Relaxed structures from a DFT study of CH3NH adsorbed on Al/Ir-terminated IrAl(110)

They can include metastable forms and reference structures, such as a clean host or a free molecule. Learned potentials proposed many of the starting structures, and made any amorphous part.

A slab (Al32CH4Ir32N), relaxed in rev-vdW-DF2 with the first 32 atoms held:
70
Lattice="10.4141 0 0 -3.4714 9.8185 0 0 0 22.5" pbc="T T F"
Ir 0.868 1.227 6
Al 3.471 1.227 6
Ir 6.075 1.227 6
Al 8.678 1.227 6
Al 0 3.682 6
Ir 2.603 3.682 6
Al 5.207 3.682 6
Ir 7.81 3.682 6
Ir -0.868 6.136 6
Al 1.736 6.136 6
Ir 4.339 6.136 6
Al 6.943 6.136 6
Al -1.736 8.591 6
Ir 0.868 8.591 6
Al 3.471 8.591 6
Ir 6.075 8.591 6
Al 0 0 8.126
Ir 2.603 0 8.126
Al 5.207 0 8.126
Ir 7.81 0 8.126
Ir -0.868 2.455 8.126
Al 1.736 2.455 8.126
Ir 4.339 2.455 8.126
Al 6.943 2.455 8.126
Al -1.736 4.909 8.126
Ir 0.868 4.909 8.126
Al 3.471 4.909 8.126
Ir 6.075 4.909 8.126
Ir -2.603 7.364 8.126
Al 0 7.364 8.126
Ir 2.603 7.364 8.126
Al 5.207 7.364 8.126
Ir 0.859 1.224 10.21
Ir 6.094 1.203 10.213
Ir 2.604 3.682 10.195
Ir 7.805 3.688 10.191
Ir -0.869 6.143 10.193
Ir 4.328 6.133 10.189
Ir 0.868 8.591 10.204
Ir 6.063 8.613 10.227
Al 3.471 1.227 10.266
Al 8.678 1.229 10.289
Al 0.012 3.703 10.252
Al 5.205 3.673 10.272
Al 1.73 6.138 10.265
Al 6.94 6.139 10.257
Al -1.738 8.598 10.284
Al 3.47 8.599 10.307
Ir -0.854 2.537 12.233
Ir 2.605 0.021 12.285
Ir 4.319 2.451 12.273
Ir 0.869 4.931 12.279
Ir 6.073 4.911 12.27
Ir 2.58 7.335 12.284
Ir 7.781 7.359 12.263
Ir 7.778 0.108 12.357
Al 5.168 7.322 12.375
Al 1.733 2.474 12.524
Al 6.913 2.501 12.48
Al -1.736 4.947 12.531
Al 3.461 4.885 12.534
Al -0.031 7.371 12.523
Al 1.738 9.817 12.519
Al 0.058 0.01 12.675
N 5.658 9.691 14.081
H 5.599 8.751 14.487
H 9.152 1.856 14.809
C 8.961 0.84 15.187
H 7.94 0.805 15.598
H 9.684 0.622 15.991

A slab (Al32CH4Ir32N), relaxed in rev-vdW-DF2 with the first 32 atoms held:
70
Lattice="10.4141 0 0 -3.4714 9.8185 0 0 0 22.5" pbc="T T F"
Ir 0.868 1.227 6
Al 3.471 1.227 6
Ir 6.075 1.227 6
Al 8.678 1.227 6
Al 0 3.682 6
Ir 2.603 3.682 6
Al 5.207 3.682 6
Ir 7.81 3.682 6
Ir -0.868 6.136 6
Al 1.736 6.136 6
Ir 4.339 6.136 6
Al 6.943 6.136 6
Al -1.736 8.591 6
Ir 0.868 8.591 6
Al 3.471 8.591 6
Ir 6.075 8.591 6
Al 0 0 8.126
Ir 2.603 0 8.126
Al 5.207 0 8.126
Ir 7.81 0 8.126
Ir -0.868 2.455 8.126
Al 1.736 2.455 8.126
Ir 4.339 2.455 8.126
Al 6.943 2.455 8.126
Al -1.736 4.909 8.126
Ir 0.868 4.909 8.126
Al 3.471 4.909 8.126
Ir 6.075 4.909 8.126
Ir -2.603 7.364 8.126
Al 0 7.364 8.126
Ir 2.603 7.364 8.126
Al 5.207 7.364 8.126
Ir 0.866 1.232 10.192
Ir 6.064 1.227 10.191
Ir 2.603 3.682 10.203
Ir 7.798 3.704 10.225
Ir -0.877 6.133 10.21
Ir 4.357 6.113 10.213
Al -1.724 8.612 10.25
Ir 0.868 8.592 10.196
Ir 6.067 8.597 10.188
Al 3.466 1.228 10.265
Al 8.675 1.231 10.256
Al -0.003 3.689 10.282
Al 5.205 3.69 10.309
Al 1.734 6.135 10.268
Al 6.943 6.139 10.29
Al 3.469 8.583 10.271
Ir -2.592 7.45 12.231
Ir 2.603 0.018 12.28
Ir 7.803 0.009 12.268
Ir 4.313 2.424 12.284
Ir 9.518 2.451 12.261
Ir 0.866 4.926 12.287
Ir 2.584 7.363 12.271
Al 6.907 2.432 12.391
Ir 6.042 5.023 12.359
Al -0.004 0.033 12.534
Al 1.703 2.458 12.521
Al 3.472 4.91 12.515
Al -0.008 7.378 12.523
Al 5.178 7.42 12.487
Al 1.725 9.797 12.534
Al -1.678 4.892 12.699
N 7.379 4.914 14.098
H 7.299 5.852 14.502
H 7.42 2.918 14.825
C 7.171 3.934 15.179
H 6.128 3.933 15.531
H 7.846 4.155 16.022

A slab (Al32CH4Ir32N), relaxed in rev-vdW-DF2 with the first 32 atoms held:
70
Lattice="10.4141 0 0 -3.4714 9.8185 0 0 0 22.5" pbc="T T F"
Ir 0.868 1.227 6
Al 3.471 1.227 6
Ir 6.075 1.227 6
Al 8.678 1.227 6
Al 0 3.682 6
Ir 2.603 3.682 6
Al 5.207 3.682 6
Ir 7.81 3.682 6
Ir -0.868 6.136 6
Al 1.736 6.136 6
Ir 4.339 6.136 6
Al 6.943 6.136 6
Al -1.736 8.591 6
Ir 0.868 8.591 6
Al 3.471 8.591 6
Ir 6.075 8.591 6
Al 0 0 8.126
Ir 2.603 0 8.126
Al 5.207 0 8.126
Ir 7.81 0 8.126
Ir -0.868 2.455 8.126
Al 1.736 2.455 8.126
Ir 4.339 2.455 8.126
Al 6.943 2.455 8.126
Al -1.736 4.909 8.126
Ir 0.868 4.909 8.126
Al 3.471 4.909 8.126
Ir 6.075 4.909 8.126
Ir -2.603 7.364 8.126
Al 0 7.364 8.126
Ir 2.603 7.364 8.126
Al 5.207 7.364 8.126
Ir 0.839 1.237 10.213
Ir 6.078 1.217 10.191
Ir 2.612 3.676 10.188
Ir 7.835 3.678 10.224
Ir -0.868 6.127 10.21
Ir 4.344 6.137 10.192
Al 1.752 6.155 10.249
Ir 0.868 8.592 10.196
Ir 6.075 8.591 10.203
Al 3.465 1.223 10.272
Al 8.687 1.228 10.309
Al 0.002 3.684 10.29
Al 5.211 3.68 10.256
Al 6.95 6.137 10.282
Al -1.736 8.59 10.268
Al 3.474 8.586 10.265
Ir 0.946 4.949 12.231
Ir 4.351 2.451 12.268
Ir 6.081 4.881 12.261
Ir -2.587 7.369 12.286
Ir 2.621 7.37 12.279
Ir -0.862 9.8 12.271
Ir 4.319 9.783 12.284
Al 6.934 2.414 12.392
Ir -0.75 2.463 12.359
Al 0 0.002 12.515
Al 1.798 2.447 12.487
Al 3.505 4.917 12.534
Al 5.221 7.335 12.521
Al 0.016 7.362 12.523
Al 1.719 9.801 12.534
Al 8.643 4.959 12.697
N -1.297 3.69 14.098
H -0.384 3.926 14.499
H 7.223 3.068 14.83
C 8.264 3.171 15.182
H 8.61 2.189 15.535
H 8.249 3.884 16.023
